Relaxed point defects in BaSm2PtO5 (P4/mbm)

Each is one defect in a periodic cell, named by the atoms that it adds and removes. Nearby atoms may have rearranged, and its site needn't be the most stable one. Unless it was free, the lattice is the bulk crystal's, which may come from another functional.

Pt in place of one Ba atom (Ba7O40Pt9Sm16, charge +1, atomic moments summing to 2.8 μB), loosely relaxed in r2SCAN:
72
Lattice="6.6833 6.6833 -5.9154 6.6833 -6.6833 -5.9154 -6.6833 6.6833 -5.9154" pbc="T T T"
Sm 7.882 4.459 -14.926
Sm 4.458 5.484 -14.928
O 7.553 2.411 -13.354
O 5.863 4.449 -13.413
O 2.411 5.81 -13.353
O 4.446 7.503 -13.413
Pt 0.024 0.029 -11.835
Pt 3.312 0.029 -11.835
Ba 9.942 3.338 -11.835
Ba 3.34 3.427 -11.837
Pt 6.673 3.425 -11.834
Pt 3.426 6.691 -11.834
Pt 0.028 10.045 -11.835
O 2.623 -1.03 -10.291
O 9.125 -1.006 -10.346
O 4.233 1.013 -10.347
O 10.75 1.017 -10.29
O 7.555 2.41 -10.317
O 1.034 2.63 -10.291
O -1.014 4.232 -10.349
O 5.864 4.448 -10.255
O 2.411 5.809 -10.315
O 4.447 7.504 -10.257
O 1.007 9.124 -10.345
O -1.013 10.756 -10.29
O 0.013 0.02 -9.892
Sm 2.223 1.199 -9.01
Sm -1.199 2.223 -9.012
Sm 7.834 -2.171 -8.899
Sm 4.508 -1.152 -8.856
O 6.678 -0.002 -8.877
Sm 8.855 1.15 -8.861
Sm 5.531 2.175 -8.895
O 3.344 3.346 -8.869
O 10.021 3.337 -8.88
Sm 1.148 4.512 -8.856
Sm -2.174 5.531 -8.9
O -0.005 6.682 -8.878
Sm 2.173 7.833 -8.894
Sm -1.154 8.859 -8.862
O 3.338 10.021 -8.874
Sm 7.882 4.457 -8.743
Sm 4.457 5.485 -8.743
O 7.717 -4.052 -7.464
O 2.238 -0.822 -7.497
O 0.822 2.24 -7.497
O 5.668 4.073 -7.464
O -4.058 5.653 -7.463
O 4.068 7.701 -7.465
O 5.668 -2.452 -7.406
O 4.269 0.877 -7.437
O 7.688 2.439 -7.41
O -0.88 4.27 -7.437
O 2.439 5.678 -7.409
O -2.451 7.697 -7.408
Pt 6.656 -3.369 -5.92
Ba 0 0 -5.918
Pt 3.259 -0.01 -5.919
Ba 6.686 0.003 -5.918
Ba -3.259 3.342 -5.919
Pt 0.007 3.259 -5.919
Ba 3.343 3.261 -5.915
Ba -0.002 6.684 -5.918
Pt 3.36 6.657 -5.92
O 4.27 0.876 -4.402
O -0.879 4.27 -4.4
O 2.239 -0.822 -4.339
O 0.823 2.241 -4.341
O 3.345 3.346 -2.967
Sm 2.224 1.199 -2.828
Sm -1.198 2.222 -2.828
O 0.017 0.018 -1.947

Pt in place of one Sm atom (Ba8O40Pt9Sm15, charge +1), relaxed in r2SCAN:
72
Lattice="6.6833 6.6833 -5.9154 6.6833 -6.6833 -5.9154 -6.6833 6.6833 -5.9154" pbc="T T T"
Sm 7.813 4.536 -14.791
Sm 4.47 5.518 -14.792
O 6.628 6.616 -14.79
O 7.614 2.431 -13.364
O 2.368 5.754 -13.354
O 5.682 4.237 -13.342
O 4.254 7.586 -13.333
Ba 10.001 3.329 -11.873
Ba 6.672 0.023 -11.769
Pt 0.052 3.338 -11.813
Pt 6.665 3.333 -11.835
Pt 3.281 6.68 -11.829
Ba 6.652 6.65 -11.837
Ba 3.317 10.011 -11.797
Ba 3.296 3.333 -11.721
O 0.888 2.146 -10.453
O 2.413 -0.949 -10.325
O 9.051 -0.929 -10.314
O 4.285 0.927 -10.333
O 10.939 0.899 -10.334
O 7.677 2.467 -10.314
O 5.694 4.221 -10.315
O 4.25 7.628 -10.334
O 0.933 9.117 -10.306
O -1.001 10.922 -10.326
O -0.534 4.378 -10.184
O 2.429 5.761 -10.173
O 3.382 -3.333 -8.875
Sm 7.82 -2.182 -8.875
Sm 4.497 -1.151 -8.876
O 6.698 0.058 -8.878
Sm 2.177 1.197 -8.877
Sm 8.895 1.177 -8.875
Sm -1.018 2.18 -8.877
Sm 5.538 2.163 -8.878
O 3.278 3.3 -8.875
O -3.135 3.368 -8.876
Sm 7.8 4.522 -8.876
Pt 0.997 4.949 -8.88
Sm -2.22 5.518 -8.878
Sm 4.465 5.497 -8.877
O 6.662 6.63 -8.876
O 0.029 6.676 -8.881
Sm 2.236 7.912 -8.878
Sm -1.23 8.935 -8.877
O -0.529 4.38 -7.57
O 2.424 5.766 -7.582
O 7.492 -4.33 -7.46
O -4.258 5.721 -7.452
O -2.374 7.553 -7.466
O 5.799 -2.312 -7.387
O 2.413 -0.949 -7.427
O 4.285 0.925 -7.422
O 7.675 2.466 -7.438
O 5.693 4.222 -7.438
O 4.249 7.627 -7.419
O 0.888 2.146 -7.301
Ba 6.674 0.022 -5.983
Ba 3.297 3.331 -6.031
Pt 3.362 -0.034 -5.905
Pt 0.053 3.338 -5.94
Pt 6.665 3.334 -5.918
Pt -3.32 6.649 -5.933
Pt 3.282 6.679 -5.924
Ba 6.652 6.651 -5.916
O -0.886 4.37 -4.451
O 2.426 -0.961 -4.385
O 4.31 0.872 -4.374
O 0.807 2.353 -4.378
Sm 2.156 1.151 -2.961
Sm -1.169 2.17 -2.961
O 3.288 3.294 -2.962

Pt in place of one Sm atom (Ba8O40Pt9Sm15, charge -1), relaxed in r2SCAN:
72
Lattice="6.6833 6.6833 -5.9154 6.6833 -6.6833 -5.9154 -6.6833 6.6833 -5.9154" pbc="T T T"
Sm 7.832 4.516 -14.788
Sm 4.512 5.557 -14.803
O 6.678 6.628 -14.799
O 3.342 3.328 -14.742
O 4.28 7.679 -13.521
O 7.616 2.399 -13.38
O 5.755 4.279 -13.372
O 2.446 5.78 -13.378
Pt 6.671 3.321 -11.861
Ba 10.001 3.311 -11.878
Pt 3.434 6.759 -11.917
Pt 0.038 3.333 -11.776
Ba 0.081 6.646 -11.792
Ba 3.273 10.02 -11.789
Ba 3.281 3.401 -11.697
O 0.938 2.146 -10.46
O 9.06 -0.952 -10.355
O 10.958 0.892 -10.39
O 2.558 5.862 -10.4
O 4.342 7.699 -10.39
O 2.418 -0.948 -10.301
O 4.306 0.895 -10.315
O 7.595 2.379 -10.348
O 5.745 4.253 -10.341
O 0.877 9.056 -10.307
O -0.978 10.932 -10.339
O -0.571 4.343 -10.099
O 3.352 -3.348 -8.857
Sm 7.855 -2.17 -8.851
O 6.71 0.006 -8.857
Sm 2.179 1.211 -8.876
Sm 8.91 1.187 -8.916
Sm 5.553 2.154 -8.862
Sm -1.031 2.259 -8.872
O 3.389 3.267 -8.887
Sm 7.823 4.515 -8.908
Sm 4.464 5.493 -8.928
O 6.678 6.683 -8.904
Sm 2.223 7.843 -8.914
Sm -1.214 8.917 -8.857
Sm 4.504 -1.149 -8.825
Sm -2.2 5.469 -8.8
O 0.01 6.648 -8.767
Pt 0.969 4.866 -8.75
O 2.457 5.731 -7.617
O 7.509 -4.282 -7.455
O 7.667 2.446 -7.457
O 5.747 4.262 -7.46
O 4.252 7.611 -7.468
O 2.417 -0.942 -7.413
O 4.31 0.917 -7.415
O -4.296 5.73 -7.432
O -2.402 7.579 -7.44
O 5.762 -2.307 -7.317
O 0.852 2.254 -7.342
O -1.33 4.117 -7.217
Ba 3.245 3.347 -6.026
Pt 3.293 6.663 -5.97
Ba 0.027 -0.003 -5.933
Pt 3.38 -0.014 -5.893
Pt -0.073 3.298 -5.87
Pt 6.658 3.319 -5.933
Ba -0.034 6.63 -5.881
Pt -3.349 6.67 -5.911
Ba 6.661 6.654 -5.922
O 2.388 -0.886 -4.385
O 4.327 0.891 -4.369
O 1.018 2.442 -4.403
O -0.904 4.287 -4.326
O 3.361 -3.302 -3.177
Sm -1.144 2.18 -2.98
Sm 2.191 1.162 -2.945

Pt in place of one Sm atom (Ba8O40Pt9Sm15, charge -2, atomic moments summing to 0.9 μB), loosely relaxed in r2SCAN:
72
Lattice="6.6833 6.6833 -5.9154 6.6833 -6.6833 -5.9154 -6.6833 6.6833 -5.9154" pbc="T T T"
Sm 7.842 4.509 -14.786
Sm 4.519 5.562 -14.802
O 6.686 6.618 -14.812
O 3.331 3.347 -14.739
O 4.288 7.673 -13.511
O 7.661 2.433 -13.359
O 5.762 4.285 -13.364
O 2.444 5.776 -13.37
Pt 6.681 3.325 -11.853
Ba 10.018 3.323 -11.862
Pt 3.43 6.751 -11.906
Pt 0.014 3.309 -11.804
Ba 0.072 6.628 -11.752
Ba 3.268 10.01 -11.783
Ba 3.272 3.397 -11.683
O 0.938 2.146 -10.468
O 9.079 -0.949 -10.352
O 10.97 0.917 -10.362
O 2.549 5.846 -10.387
O 4.335 7.69 -10.381
O 2.427 -0.954 -10.301
O 4.326 0.877 -10.322
O 7.608 2.376 -10.347
O 5.751 4.254 -10.335
O 0.91 9.09 -10.311
O -0.972 10.941 -10.343
O -0.696 4.323 -10.183
Sm 7.864 -2.17 -8.855
O 6.725 -0.007 -8.864
Sm 2.185 1.221 -8.871
Sm 8.922 1.189 -8.908
Sm 5.571 2.143 -8.866
Sm -1.015 2.281 -8.861
O 3.478 3.217 -8.88
Sm 7.832 4.514 -8.903
Sm 4.452 5.479 -8.914
O 6.675 6.684 -8.906
Sm 2.185 7.812 -8.898
Sm -1.204 8.914 -8.863
Sm 4.509 -1.152 -8.838
Pt 0.902 4.835 -8.77
Sm -2.169 5.494 -8.796
O -0.08 6.829 -8.811
O 2.454 5.724 -7.576
O 7.531 -4.287 -7.468
O 5.759 4.271 -7.455
O 4.261 7.615 -7.468
O 2.427 -0.953 -7.42
O 4.328 0.894 -7.417
O 7.669 2.441 -7.45
O -4.305 5.742 -7.431
O -2.439 7.611 -7.434
O 5.758 -2.329 -7.343
O 0.849 2.169 -7.299
O -1.356 4.106 -7.205
Ba 3.234 3.354 -6.046
Pt 3.32 6.671 -5.962
Ba 0.02 -0.02 -5.926
Pt 3.373 -0.014 -5.901
Pt -0.075 3.284 -5.874
Pt 6.664 3.325 -5.932
Ba -0.012 6.618 -5.93
Pt -3.35 6.671 -5.911
Ba 6.668 6.656 -5.916
O 2.384 -0.887 -4.392
O 4.278 0.935 -4.384
O 1.019 2.445 -4.408
O -0.898 4.296 -4.344
O 3.332 -3.298 -3.145
Sm 2.195 1.166 -2.956
Sm -1.149 2.177 -2.983
O -3.319 3.334 -2.951

One O vacancy (Ba22O109Pt22Sm44, charge +2), relaxed in r2SCAN:
197
Lattice="0 13.3665 -5.9154 -13.3665 -6.6833 0 -6.6833 6.6833 11.8308" pbc="T T T"
Pt -6.682 10.024 -5.909
O -9.073 7.632 -4.397
O -5.732 9.1 -4.389
O -4.295 12.417 -4.396
O -11.093 5.884 -4.347
O -0.796 11.094 -4.346
O -13.356 0.004 -2.957
Sm -11.174 1.104 -2.957
O -10.021 3.372 -2.956
Sm -12.089 4.366 -2.958
Sm -5.518 4.501 -2.962
Sm -8.843 5.546 -2.956
O -6.681 6.688 -2.956
Sm -4.484 7.834 -2.957
Sm -11.053 7.958 -2.957
Sm -1.128 8.845 -2.956
Sm -7.796 8.863 -2.957
O -10.062 10.025 -2.957
O -3.306 10.025 -2.957
Sm -5.572 11.184 -2.958
Sm -2.314 12.092 -2.957
O -14.161 4.415 -1.568
O -11.093 5.884 -1.567
O -12.572 8.956 -1.569
O -2.274 14.166 -1.568
O -10.956 -0.951 -1.518
O -9.099 0.939 -1.518
O -12.413 2.39 -1.517
O -5.746 2.412 -1.52
O -7.625 4.284 -1.513
O -0.899 4.284 -1.503
O -4.265 5.747 -1.519
O -9.072 7.632 -1.518
O -2.395 7.628 -1.515
O -5.733 9.101 -1.525
O -7.635 10.948 -1.527
O -4.295 12.416 -1.518
Pt -13.388 -3.377 0.023
Ba -10.01 -3.322 -0.047
Ba -13.367 0 0
Pt -10.031 -0.003 -0.001
Ba -6.685 0.002 -0.01
Pt -3.309 -0.02 0.023
Ba -10.003 3.325 0.048
Pt -6.683 3.341 0
Pt -13.347 3.378 -0.022
Ba -3.363 3.358 -0.048
Pt -10.059 6.702 -0.021
Ba -6.682 6.681 0.01
Pt -3.336 6.686 0.001
Pt -13.388 9.992 -0.023
Ba -10.011 10.048 0.049
Pt -6.685 10.025 -0.007
Ba -3.357 10.006 0.048
Pt -3.31 13.348 -0.022
Ba -6.689 13.366 0.013
Ba -3.365 16.724 0.044
Ba -13.367 6.685 0.123
O -14.321 -2.389 1.517
O -7.634 -2.419 1.525
O -10.972 -0.945 1.515
O -9.102 0.936 1.518
O -12.468 2.399 1.503
O -5.741 2.398 1.513
O -14.299 4.295 1.5
O -7.62 4.271 1.52
O -4.268 5.744 1.518
O -10.974 5.753 1.502
O -15.766 7.619 1.502
O -9.079 7.586 1.502
O -2.411 7.634 1.517
O -12.433 9.08 1.499
O -5.745 9.096 1.511
O -14.272 10.967 1.503
O -7.625 10.954 1.513
O -10.961 12.426 1.517
O -4.291 12.469 1.503
O -9.098 14.301 1.513
O -5.742 15.775 1.52
O -12.572 -4.414 1.569
O -2.273 0.798 1.568
O -10.037 3.341 2.94
O -10.025 10.015 2.945
O -3.344 10.041 2.94
Sm -14.644 -4.366 2.958
Sm -12.239 -2.161 2.957
Sm -8.884 -1.151 2.957
Sm -15.56 -1.104 2.957
O -13.377 -0.004 2.957
O -6.686 -0.006 2.956
Sm -4.524 1.135 2.957
Sm -11.197 1.162 2.954
Sm -14.531 2.2 2.962
Sm -7.848 2.182 2.961
O -3.346 3.31 2.954
Sm -12.211 4.503 2.965
Sm -5.534 4.502 2.958
Sm -15.556 5.53 2.964
Sm -8.868 5.523 2.963
O -13.369 6.689 2.955
O -6.68 6.678 2.957
Sm -11.179 7.844 2.964
Sm -4.511 7.849 2.961
Sm -14.521 8.869 2.957
Sm -7.839 8.86 2.956
O -16.708 10.026 2.957
Sm -12.206 11.186 2.964
Sm -5.531 11.192 2.956
Sm -15.542 12.211 2.952
Sm -8.865 12.209 2.962
O -13.363 13.367 2.961
O -6.686 13.367 2.955
Sm -11.184 14.523 2.954
Sm -4.508 14.524 2.963
Sm -7.844 15.547 2.952
Sm -5.529 17.865 2.957
O -14.322 -2.389 4.396
O -10.975 -0.942 4.396
O -15.784 0.946 4.396
O -9.104 0.931 4.389
O -12.436 2.411 4.391
O -5.741 2.397 4.398
O -14.302 4.28 4.395
O -7.619 4.264 4.395
O -4.269 5.742 4.392
O -17.641 5.752 4.394
O -10.959 5.752 4.394
O -15.777 7.626 4.397
O -9.091 7.616 4.395
O -12.434 9.094 4.397
O -5.751 9.094 4.395
O -14.308 10.958 4.397
O -7.617 10.955 4.396
O -17.651 12.431 4.414
O -10.951 12.431 4.404
O -9.088 14.307 4.399
O -12.424 15.779 4.404
O -5.777 15.768 4.413
O -7.616 17.655 4.416
Pt -16.709 -0.001 5.915
Ba -13.369 0.002 5.924
Pt -10.033 -0.003 5.912
Ba -16.709 3.342 5.916
Pt -13.367 3.343 5.915
Ba -10.03 3.34 5.916
Pt -6.682 3.336 5.915
Pt -16.707 6.685 5.916
Ba -13.363 6.686 5.916
Pt -10.024 6.683 5.916
Ba -6.685 6.68 5.915
Ba -16.684 10.009 5.871
Pt -13.368 10.03 5.916
Ba -10.02 10.025 5.915
Pt -6.683 10.023 5.917
Pt -16.741 13.384 5.938
Ba -13.361 13.366 5.903
Pt -10.016 13.369 5.92
Ba -6.68 13.366 5.906
Ba -10.038 16.685 5.868
Pt -6.662 16.743 5.939
O -17.639 -0.942 7.434
O -15.776 0.932 7.437
O -12.432 2.411 7.436
O -14.299 4.272 7.436
O -7.617 4.272 7.434
O -17.633 5.738 7.434
O -10.958 5.749 7.437
O -15.781 7.625 7.439
O -9.092 7.615 7.438
O -19.095 9.073 7.435
O -12.431 9.101 7.437
O -5.749 9.086 7.437
O -14.307 10.969 7.434
O -7.613 10.956 7.439
O -10.945 12.435 7.441
O -9.074 14.309 7.435
Sm -17.861 1.154 8.868
Sm -14.519 2.174 8.877
O -16.706 3.326 8.891
O -10.024 3.351 8.887
Sm -18.886 4.483 8.868
Sm -12.209 4.505 8.875
Sm -15.538 5.518 8.869
Sm -8.871 5.522 8.867
O -13.369 6.687 8.874
O -6.681 6.677 8.876
Sm -11.182 7.842 8.87
Sm -14.515 8.864 8.874
Sm -7.841 8.864 8.868
O -10.012 10.024 8.891
Sm -8.853 12.204 8.876
O -15.759 0.897 10.329
O -19.118 2.389 10.332
O -14.304 4.27 10.32
O -10.97 5.78 10.33
O -9.076 7.612 10.332
Ba -6.684 6.682 11.709

One Pt vacancy (Ba22O110Pt21Sm44, charge -2), relaxed in r2SCAN:
197
Lattice="0 13.3665 -5.9154 -13.3665 -6.6833 0 -6.6833 6.6833 11.8308" pbc="T T T"
O -10.941 5.736 -4.391
O -9.083 7.604 -4.391
O -5.758 9.095 -4.397
O -0.94 10.958 -4.391
O -4.252 12.461 -4.399
Sm -11.209 1.137 -2.952
O -10.017 3.326 -2.954
Sm -12.209 4.501 -2.964
O -6.685 6.683 -2.955
Sm -4.501 7.843 -2.967
Sm -7.85 8.871 -2.964
O -3.353 10.042 -2.959
Sm -5.521 11.199 -2.967
Sm -2.159 12.231 -2.96
Sm -5.52 4.495 -2.949
Sm -8.868 5.523 -2.947
O -13.359 6.656 -2.92
Sm -11.186 7.84 -2.927
Sm -1.161 8.867 -2.95
O -9.999 10.019 -2.922
O -0.969 4.31 -1.624
O -11.006 -0.98 -1.499
O -9.114 0.906 -1.513
O -12.43 2.41 -1.522
O -5.758 2.398 -1.521
O -14.315 4.261 -1.513
O -7.613 4.27 -1.515
O -10.942 5.696 -1.488
O -4.285 5.763 -1.523
O -9.049 7.602 -1.487
O -2.427 7.63 -1.524
O -12.422 9.08 -1.451
O -5.746 9.097 -1.526
O -7.605 10.978 -1.522
O -4.277 12.448 -1.518
O -2.396 14.309 -1.526
Ba -13.298 -6.433 0.001
Ba -10.281 -3.411 -0.001
Pt -6.696 -3.334 0.001
Ba -13.436 -0.249 -0.002
Pt -10.056 -0.033 0.001
Ba -6.684 0 0.002
Pt -3.312 0.033 0.001
Pt -13.368 3.323 0.002
Ba -10.038 3.323 -0.003
Pt -6.673 3.334 0.001
Ba -3.089 3.411 0.001
Ba -13.366 6.678 -0.008
Pt -10.017 6.669 0.014
Ba -6.687 6.679 -0.009
Pt -3.366 6.706 -0.003
Pt -13.366 10.022 0.047
Ba -10.036 10.024 -0.014
Pt -6.682 10.029 -0.009
Ba -3.336 10.034 -0.014
Ba -6.685 13.372 -0.018
Pt -3.336 13.378 -0.004
O -7.614 -2.399 1.522
O -11.007 -0.98 1.499
O -9.118 0.909 1.516
O -2.361 0.981 1.499
O -12.425 2.414 1.526
O -5.756 2.4 1.524
O -14.297 4.275 1.519
O -7.617 4.268 1.518
O -10.966 5.747 1.529
O -4.281 5.755 1.518
O -15.767 7.619 1.524
O -9.099 7.625 1.524
O -2.419 7.622 1.517
O -5.751 9.087 1.506
O -7.621 10.961 1.505
O -10.969 12.431 1.516
O -4.278 12.444 1.513
O -9.101 14.309 1.511
O -5.744 15.78 1.518
O -12.4 -4.309 1.626
O -14.334 -2.375 1.627
O -12.428 9.078 1.552
O -14.304 10.96 1.556
Sm -14.477 -4.453 2.929
Sm -12.259 -2.232 2.927
Sm -8.891 -1.182 2.947
O -6.685 0.002 2.945
Sm -4.476 1.183 2.949
Sm -14.525 2.176 2.943
Sm -7.847 2.169 2.948
Sm -5.522 4.495 2.948
O -6.697 6.683 2.939
Sm -4.498 7.837 2.946
O -3.347 10.039 2.935
Sm -5.526 11.186 2.946
Sm -8.869 12.213 2.942
O -6.685 13.374 2.942
Sm -15.55 -1.162 2.991
O -13.374 0.026 2.994
Sm -11.209 1.134 2.954
O -10.024 3.336 2.955
O -3.37 3.346 2.996
Sm -12.208 4.49 2.966
Sm -15.55 5.521 2.958
Sm -8.863 5.519 2.955
O -13.366 6.676 2.976
Sm -11.181 7.836 2.975
Sm -14.527 8.863 2.971
Sm -7.84 8.868 2.953
O -16.704 10.013 2.981
O -10.025 10.024 2.958
Sm -12.207 11.184 2.965
Sm -15.554 12.215 2.971
O -13.356 13.368 2.978
Sm -11.188 14.53 2.965
Sm -4.502 14.532 2.96
Sm -7.843 15.558 2.953
Sm -5.53 17.876 2.975
O -10.966 -0.945 4.388
O -9.094 0.927 4.394
O -15.798 0.989 4.416
O -12.423 2.412 4.403
O -5.762 2.392 4.398
O -14.307 4.272 4.401
O -7.625 4.268 4.396
O -17.649 5.749 4.394
O -10.951 5.741 4.407
O -4.331 5.77 4.418
O -15.772 7.609 4.406
O -9.083 7.618 4.402
O -12.431 9.089 4.41
O -5.745 9.089 4.364
O -14.298 10.962 4.409
O -7.622 10.971 4.366
O -17.632 12.428 4.399
O -10.951 12.425 4.395
O -9.086 14.302 4.389
O -12.434 15.782 4.401
O -5.754 15.779 4.398
O -7.629 17.637 4.393
O -14.309 -2.399 4.466
Ba -16.703 -3.336 5.914
Pt -16.711 0.002 5.916
Ba -13.372 -0.004 5.912
Pt -10.034 -0.004 5.907
Ba -16.713 3.34 5.92
Pt -13.361 3.348 5.919
Ba -10.026 3.342 5.916
Pt -6.689 3.337 5.915
Pt -16.714 6.672 5.922
Ba -13.367 6.678 5.936
Pt -10.019 6.689 5.925
Ba -6.682 6.688 5.92
Ba -16.716 10.016 5.931
Pt -13.37 10.02 5.926
Ba -10.015 10.026 5.93
Pt -6.685 10.028 5.871
Pt -16.685 13.343 5.919
Ba -13.364 13.37 5.926
Pt -10.033 13.379 5.905
Ba -6.684 13.373 5.924
Ba -10.016 16.726 5.923
Pt -6.684 16.728 5.916
O -17.622 -0.986 7.416
O -15.721 0.916 7.415
O -12.428 2.414 7.438
O -14.289 4.292 7.434
O -7.63 4.27 7.43
O -17.655 5.742 7.444
O -10.958 5.757 7.439
O -15.775 7.603 7.437
O -9.087 7.629 7.445
O -19.105 9.107 7.431
O -12.445 9.072 7.438
O -5.742 9.084 7.368
O -14.305 10.953 7.444
O -7.63 10.97 7.368
O -11.003 12.448 7.405
O -9.109 14.353 7.405
Sm -17.87 1.164 8.845
O -16.682 3.337 8.837
O -6.68 6.658 8.838
O -10.053 10.031 8.84
Sm -8.867 12.21 8.844
O -6.692 13.394 8.834
Sm -14.53 2.191 8.887
O -10.028 3.346 8.877
Sm -18.942 4.453 8.904
Sm -12.205 4.514 8.883
Sm -15.575 5.5 8.882
Sm -8.844 5.549 8.879
O -13.366 6.681 8.887
Sm -11.161 7.865 8.885
Sm -14.532 8.851 8.883
Sm -7.793 8.914 8.906
O -19.086 2.377 10.208
O -15.77 0.929 10.315
O -14.293 4.286 10.309
O -10.935 5.774 10.318
O -9.045 7.663 10.333
